Relaxed structures from a DFT study of a Si dangling bond (backed by three O) near the interface of SiO2 on Si(001) (model 4)

They can include metastable forms and reference structures, such as a clean host or a free molecule. Learned potentials proposed many of the starting structures, and made any amorphous part.

A periodic cell (H11O218Si330, charge +1), relaxed in HSE06:
559
Lattice="11.5491 11.5491 0 -11.5491 11.5491 0 0.6552 -0.0234 34.7783" pbc="T T T"
O -3.782 7.331 0.295
Si -1.063 11.547 0.256
Si 10.499 11.553 0.27
O -3.796 18.911 0.278
Si -5.411 11.199 0.371
Si 6.156 11.207 0.385
Si -5.332 7.713 0.588
Si 6.201 7.72 0.585
O -1.616 13.038 0.559
O 9.938 13.041 0.569
Si 1.323 3.942 0.803
Si -10.236 11.533 0.824
Si 1.304 11.532 0.81
Si 1.32 15.486 0.789
Si -1.063 4.191 0.948
O -5.36 12.731 0.917
O 6.213 12.74 0.925
Si -1.068 15.742 0.947
O -5.997 6.341 1.13
O 5.559 6.342 1.135
Si -0.922 7.7 1.117
Si 1.464 7.683 1.095
Si 1.47 19.247 1.098
Si -0.921 19.255 1.111
O -1.855 10.736 1.41
O 9.7 10.739 1.417
O -5.646 15.312 1.704
O 5.905 15.315 1.705
Si 1.867 1.947 2.04
Si -1.723 2.263 2.044
Si -5.56 9.549 2.049
Si 1.864 13.493 2.031
Si -1.725 13.808 2.035
Si 5.99 9.551 2.053
Si 1.983 5.709 2.247
Si -9.62 9.687 2.214
Si 1.931 9.682 2.194
Si -5.589 13.736 2.192
Si 5.965 13.741 2.198
Si 1.982 17.258 2.232
Si -5.7 16.834 2.334
Si 5.846 16.837 2.333
Si -1.611 5.892 2.382
Si -1.68 9.447 2.405
Si -1.609 17.445 2.379
Si -1.677 20.996 2.409
Si -7.552 9.591 3.384
Si 3.994 9.594 3.379
Si -7.648 13.429 3.36
Si 3.9 13.429 3.354
Si -3.678 5.715 3.516
Si -3.719 9.514 3.544
Si 7.832 9.511 3.546
Si -3.63 13.49 3.459
Si 0.087 13.471 3.549
Si 7.921 13.494 3.468
Si -3.676 17.263 3.515
Si 0.088 1.923 3.556
Si 3.917 5.625 3.602
Si 3.912 17.174 3.597
Si 0.213 5.741 3.78
Si 0.194 9.628 3.765
Si 0.217 17.293 3.773
Si 0.189 21.179 3.777
Si 3.972 7.664 4.812
Si -7.556 11.517 4.778
Si -3.664 11.524 4.811
Si 3.991 11.518 4.775
Si 7.885 11.523 4.813
Si 3.972 19.21 4.814
Si -3.649 3.809 4.907
Si -3.742 7.617 4.913
Si -7.633 15.25 4.907
Si 3.914 15.25 4.903
Si -3.648 15.354 4.902
Si -3.742 19.163 4.914
Si 0.142 3.773 5.01
Si -11.397 11.596 4.994
Si 0.153 11.594 4.986
Si 0.142 15.323 5.003
Si 0.191 7.682 5.062
Si 0.191 19.228 5.065
Si -5.679 7.652 6.226
Si 5.87 7.653 6.226
Si -5.62 11.541 6.16
Si 5.927 11.541 6.158
Si -5.638 15.333 6.195
Si 5.907 15.334 6.195
Si -1.787 3.805 6.325
Si 2.07 3.754 6.336
Si -1.808 7.656 6.283
Si 2.142 7.677 6.321
Si -9.423 11.536 6.261
Si -1.802 11.528 6.274
Si 2.125 11.536 6.259
Si 9.745 11.529 6.278
Si 2.068 15.302 6.333
Si -1.786 15.353 6.321
Si -1.809 19.201 6.284
Si 2.142 19.225 6.323
Si -1.785 5.742 7.643
Si 2.106 5.721 7.637
Si -9.438 9.616 7.647
Si -5.639 9.607 7.551
Si -1.795 9.588 7.617
Si 2.11 9.616 7.645
Si 5.909 9.608 7.551
Si -5.618 13.433 7.584
Si 5.929 13.434 7.583
Si -5.655 17.263 7.568
Si -1.786 17.287 7.643
Si 2.106 17.268 7.637
Si 5.893 17.264 7.57
Si -1.794 21.135 7.617
Si -9.446 13.409 7.688
Si -1.796 13.429 7.657
Si 2.102 13.409 7.686
Si 9.751 13.43 7.661
Si -3.733 5.739 8.945
Si -3.73 9.584 8.945
Si 7.819 9.583 8.943
Si -3.734 17.284 8.946
Si 0.144 1.87 8.997
Si 0.159 5.734 8.968
Si 4.023 5.716 8.99
Si -7.51 9.612 8.996
Si 0.145 9.582 8.966
Si 4.037 9.613 8.995
Si -7.507 13.45 9.001
Si -3.723 13.441 8.989
Si 0.144 13.419 8.996
Si 7.824 13.443 8.99
Si 4.041 13.451 9
Si 0.158 17.282 8.967
Si 4.021 17.266 8.991
Si 0.145 21.13 8.966
Si 0.151 3.818 10.336
Si 0.16 7.648 10.326
Si -3.719 7.655 10.31
Si 4.033 7.652 10.33
Si 7.831 7.654 10.308
Si -3.722 11.495 10.309
Si 0.124 11.498 10.339
Si 7.827 11.495 10.307
Si 11.674 11.497 10.338
Si -3.714 15.387 10.33
Si 0.15 15.366 10.337
Si 7.836 15.39 10.328
Si 0.16 19.195 10.326
Si 4.032 19.201 10.333
Si -7.512 11.537 10.358
Si 4.035 11.539 10.358
Si -7.514 15.367 10.376
Si 4.033 15.368 10.376
Si 2.079 3.814 11.692
Si -1.788 3.852 11.687
Si -5.604 7.643 11.716
Si 2.096 7.629 11.672
Si 5.946 7.641 11.712
Si -1.784 7.651 11.662
Si -9.479 11.5 11.653
Si -5.59 11.532 11.719
Si -1.818 11.517 11.678
Si 2.069 11.504 11.657
Si 5.959 11.531 11.716
Si 9.731 11.517 11.675
Si -5.588 15.389 11.742
Si -1.788 15.4 11.687
Si 2.077 15.364 11.693
Si 5.961 15.395 11.738
Si -1.784 19.2 11.661
Si 2.093 19.177 11.676
Si 2.045 1.869 13.005
Si -5.628 9.586 13.032
Si -1.782 9.576 13.003
Si 2.099 9.567 12.986
Si 5.925 9.583 13.027
Si 9.768 9.577 13.001
Si 2.041 13.423 13.011
Si -1.853 13.468 13.017
Si 9.699 13.467 13.012
Si 2.096 21.116 12.99
Si 2.098 5.723 13.081
Si 5.977 5.745 13.139
Si -1.774 5.764 13.086
Si -5.532 13.463 13.082
Si 6.02 13.467 13.07
Si -1.774 17.312 13.084
Si 2.095 17.272 13.085
Si 5.976 17.297 13.141
Si 0.068 1.895 14.314
Si 0.175 9.598 14.309
Si -7.527 13.352 14.271
Si 4.029 13.362 14.261
Si 0.061 13.452 14.324
Si 0.17 21.149 14.314
Si 0.159 5.777 14.439
Si -7.559 9.514 14.374
Si 3.995 9.511 14.368
Si -3.699 9.615 14.353
Si 7.852 9.613 14.351
Si 0.153 17.327 14.443
Si 4.025 5.694 14.461
Si -3.647 5.787 14.545
Si 4.022 17.248 14.465
Si -3.645 17.335 14.542
Si -3.65 13.556 14.563
Si 7.899 13.553 14.552
Si 0.149 11.521 15.645
Si 4.054 11.461 15.639
Si 0.073 3.788 15.706
Si -7.513 11.456 15.661
Si -3.619 11.507 15.726
Si 7.933 11.507 15.72
Si 11.694 11.524 15.65
Si -7.571 15.206 15.665
Si 3.977 15.21 15.665
Si 0.054 15.348 15.725
Si 3.99 7.634 15.805
Si -3.715 7.786 15.812
Si 0.164 7.756 15.758
Si 7.842 7.783 15.809
Si 3.98 19.189 15.81
Si 0.153 19.307 15.763
Si -3.535 3.945 16.066
Si -3.537 15.506 16.078
Si 2.025 3.361 16.845
Si 2.018 14.916 16.84
Si -9.46 11.833 16.895
Si 2.11 11.842 16.863
Si -5.569 11.605 16.979
Si 5.988 11.597 16.977
Si -1.76 8.152 17.064
Si -1.699 11.26 17.06
Si 9.844 11.261 17.064
Si -1.764 19.705 17.077
Si -5.646 7.629 17.159
Si 5.917 7.617 17.153
Si 2.055 7.715 17.156
O -4.765 15.573 17.197
O 6.79 15.562 17.189
Si 2.039 19.271 17.162
O 2.038 1.83 17.433
Si -1.563 3.967 17.403
O 2.042 13.382 17.413
Si -6.105 14.669 17.397
Si 5.448 14.662 17.391
Si -1.581 15.543 17.44
O -5.58 13.146 17.477
O 5.969 13.137 17.479
O -1.701 9.706 17.602
O 9.846 9.71 17.616
H -5.601 6.295 17.807
H 5.96 6.284 17.804
O 2.004 4.338 18.136
O 1.984 15.886 18.136
O -9.464 10.895 18.219
O 2.164 10.897 18.173
O -5.517 10.672 18.325
O 6.066 10.659 18.32
O -1.617 12.276 18.345
O -1.762 7.203 18.391
O 9.916 12.268 18.357
O -1.768 18.777 18.422
Si 1.895 5.883 18.576
Si 1.886 17.432 18.568
Si -5.997 9.212 18.848
Si 5.592 9.196 18.844
Si 2.448 9.428 18.772
O -6.894 14.84 18.809
O 4.659 14.832 18.803
Si 2.398 20.973 18.808
Si -1.152 5.799 18.94
Si -1.682 2.223 18.979
Si -1.686 13.772 18.982
Si -1.153 17.388 18.998
O -7.583 9.287 19.178
O 4.009 9.263 19.165
O 0.429 6.005 19.267
O 0.435 17.574 19.288
O 3.169 6.1 19.542
O 3.167 17.648 19.52
O -3.097 13.912 19.776
O 8.451 13.954 19.756
O -0.524 2.43 20.118
O -0.508 14.024 20.087
O 1.644 9.464 20.182
O 1.603 20.984 20.244
O 6.332 8.838 20.257
O -5.258 8.862 20.255
H -1.365 9.698 20.316
Si 4.611 14.344 20.345
O -1.857 5.552 20.382
Si -6.944 14.35 20.35
O -1.79 17.239 20.494
O 5.479 6.385 20.736
O -5.501 13.776 20.745
O 6.061 13.79 20.748
O 5.478 17.935 20.669
O 0.946 12.017 20.802
O -7.928 13.147 20.831
O 3.638 13.141 20.831
Si 4.023 17.265 20.813
Si 4.008 5.723 20.851
O -10.697 11.935 20.874
O 4.186 4.145 21.144
Si -3.973 13.951 21.121
Si 7.584 14.022 21.102
O 4.191 15.691 21.128
Si -5.199 7.607 21.273
Si 6.344 7.618 21.317
Si 0.169 1.75 21.402
O -3.68 7.14 21.425
Si -10.128 10.528 21.418
Si 1.414 10.562 21.355
Si 0.171 13.31 21.367
Si -2.226 6.497 21.647
O -3.678 18.722 21.567
Si -1.166 9.297 21.711
O -1.149 7.677 21.843
Si -2.255 18.029 21.812
O -3.824 15.366 21.908
O 7.719 15.434 21.886
O 3.18 17.883 22.028
O 3.151 6.35 22.051
O 2.787 10.921 22.144
O 1.067 2.83 22.216
O -8.759 10.939 22.169
O -3.512 12.817 22.181
O 8.079 12.905 22.178
O 1.025 14.39 22.238
O 0.247 9.901 22.27
Si -7.883 12.325 22.266
Si 3.647 12.306 22.258
O -1.193 19.209 22.263
O -0.92 12.702 22.379
O 9.162 10.054 22.462
O 10.668 12.743 22.497
O 0.344 21.389 22.473
O -2.422 9.875 22.566
H -6.521 11.943 22.627
H 5.01 11.938 22.638
O -5.813 7.974 22.721
O 5.709 8.032 22.748
Si -1.056 20.706 22.75
O -2.244 5.586 22.997
O -2.281 17.035 23.089
Si -2.26 12.931 23.214
Si 9.299 13.086 23.227
Si -3.13 4.274 23.289
Si -3.145 15.686 23.336
O -8.486 13.307 23.422
O 3.028 13.275 23.416
Si 1.964 2.933 23.585
Si 2.881 5.988 23.585
Si 1.943 14.459 23.591
Si 2.954 17.484 23.556
O -2.224 3.031 23.811
O 2.622 4.402 23.76
O -2.25 14.436 23.826
O 2.65 15.912 23.75
O 1.577 6.843 24.022
Si 8.748 10.45 23.987
O 1.652 18.354 23.996
Si -2.773 10.253 24.089
Si -6.105 7.561 24.248
Si 5.424 7.555 24.262
O 4.221 6.483 24.379
O -4.351 10.137 24.365
O -2.367 11.806 24.355
O 9.093 11.954 24.382
O 7.312 16.064 24.434
O 4.278 17.983 24.358
O 7.325 10.019 24.479
O -4.253 15.954 24.481
O -1.506 20.928 24.509
O 1.074 2.678 24.924
O 6.785 6.919 24.894
O -4.751 6.99 24.944
O 1.068 14.228 24.944
O -1.954 9.238 25.021
O -6.494 8.879 25.106
O 5.115 8.868 25.165
Si 0.936 7.043 25.482
Si 1.041 18.514 25.459
Si -4.299 5.601 25.621
Si -5.406 9.996 25.576
Si -4.31 17.096 25.61
O -0.323 17.651 25.615
O -0.365 6.092 25.692
Si 6.182 9.978 25.654
O 0.611 20.079 25.735
O 0.451 8.559 25.817
O 5.428 11.378 25.834
O 5.19 13.958 25.812
O -6.197 11.369 25.855
O -6.355 13.959 25.904
H 5.413 14.848 26.1
Si -0.862 20.62 26.095
H -6.09 14.833 26.203
Si -1.037 9.023 26.32
O -2.862 17.206 26.311
O -2.88 5.659 26.366
Si 0.959 2.328 26.494
O 2.12 6.532 26.458
Si 0.897 13.876 26.51
O 2.17 17.99 26.467
O -0.291 12.813 26.738
O -5.396 16.684 26.741
O 6.133 16.691 26.71
O -0.316 1.365 26.75
Si -6.042 12.669 26.807
Si 5.512 12.709 26.766
Si -1.466 17.836 26.755
O -1.683 19.462 26.845
Si -1.471 6.226 26.877
O -4.565 9.534 26.895
O 10.495 10.445 26.85
O -9.288 13.051 26.945
O 7.03 9.553 26.968
O 2.249 13.193 27.051
O -1.62 7.803 27.221
O -1.091 10.364 27.174
O 0.806 3.622 27.443
O -4.547 12.672 27.407
O 7.001 12.756 27.372
O 0.585 15.191 27.405
Si -0.876 11.797 27.85
Si 10.661 11.795 27.753
O -8.838 10.633 27.874
O 2.733 10.714 27.899
Si 2.613 6.594 27.983
Si 2.64 18.073 28.009
Si 5.731 5.903 28.119
O 4.141 6.106 28.115
Si -8.617 12.223 28.146
O -7.042 12.552 28.093
O 4.525 12.608 28.056
O -0.918 17.2 28.134
Si 5.764 17.435 28.115
O -0.948 5.419 28.175
O -4.964 7.271 28.214
O 6.563 7.284 28.218
Si 2.945 12.302 28.19
O 4.167 17.614 28.173
Si -5.099 8.882 28.279
Si 6.454 8.89 28.336
O -6.675 9.192 28.251
O 4.896 9.268 28.283
O 2.493 8.131 28.434
O 9.297 12.338 28.369
O -2.203 12.468 28.446
O 2.468 19.613 28.433
Si 0.403 4.643 28.633
Si 0.321 16.236 28.608
Si -8.198 9.386 28.671
Si 3.358 9.453 28.688
Si 7.831 12.866 28.739
Si -3.712 12.889 28.76
O 1.638 5.666 28.866
O 1.653 17.129 28.859
O 11.605 11.408 28.998
O 0.117 11.507 29.082
O -3.851 14.443 29.191
O 7.78 14.401 29.235
O 6.248 16.529 29.329
O -5.37 16.572 29.365
O -4.323 9.496 29.55
O 7.259 9.451 29.608
O -9.286 12.598 29.586
O 2.343 12.647 29.667
O 0.13 3.926 30.038
O -4.277 12.042 30.003
O 7.239 12.001 29.953
O -0.022 15.534 30.007
O -8.179 9.696 30.232
Si -4.8 15.303 30.163
Si 6.801 15.282 30.165
Si 0.903 0.431 30.259
O 3.371 9.738 30.254
Si 0.967 12.046 30.334
Si -4.253 10.608 30.737
O -6.088 14.498 30.727
O 5.502 14.484 30.724
Si 7.311 10.605 30.756
O 0.036 1.548 31.033
H 7.309 6.742 31.038
H -4.143 6.783 31.071
O 0.079 13.16 31.084
O 1.262 22.328 31.286
Si 0.116 3.118 31.433
O 1.308 10.841 31.366
Si 0.084 14.74 31.416
O -3.928 15.846 31.415
O 7.652 15.842 31.421
O -4.723 7.438 31.459
O 6.815 7.426 31.491
Si -9.054 9.767 31.568
Si 2.51 9.78 31.6
O -2.904 10.55 31.641
O 8.668 10.598 31.647
O -5.55 10.52 31.692
O 6.024 10.518 31.72
O 1.985 8.302 32.021
O 1.99 19.845 32.025
Si 5.018 14.16 32.243
O 1.438 14.957 32.241
O 1.444 3.27 32.319
O 4.321 7.11 32.281
O -7.029 12.646 32.336
O 4.538 12.638 32.338
Si -6.546 14.165 32.251
O 4.353 18.705 32.288
O -1.093 3.637 32.363
O -1.118 15.208 32.376
Si -5.647 7.02 32.712
Si 5.867 7.002 32.724
O -8.01 10.284 32.679
O 3.574 10.256 32.712
Si -6.635 11.126 32.721
Si 4.932 11.122 32.742
O 3.896 3.655 32.773
O 2.171 5.711 32.793
O 3.897 15.192 32.75
O 2.226 17.301 32.846
Si 2.821 7.189 32.873
Si 2.861 18.779 32.897
Si -4.384 15.771 32.985
Si 7.181 15.774 32.985
Si 2.435 4.158 33.233
O -2.024 8.718 33.2
Si -2.356 10.3 33.15
Si 9.211 10.321 33.156
O -5.242 14.417 33.185
O 6.31 14.428 33.19
Si 2.451 15.733 33.22
O -5.326 17.056 33.225
O 6.251 17.07 33.211
O -2.012 20.287 33.187
O -1.494 6.112 33.3
O -1.504 17.676 33.305
O -0.972 11.069 33.564
O 10.597 11.082 33.572
Si -1.527 4.508 33.673
Si -1.546 16.076 33.685
O -3.094 4.162 33.949
O -5.395 8.037 33.95
O 6.108 8.028 33.957
O -3.113 15.727 33.953
Si -1.771 7.461 34.181
O -3.484 10.795 34.208
O 8.079 10.802 34.215
O -6.089 11.078 34.23
Si -1.777 19.03 34.176
O 5.475 11.092 34.251
H 2.73 11.554 34.337
O 2.846 7.662 34.406
H -8.81 11.542 34.351
O 2.881 19.277 34.422
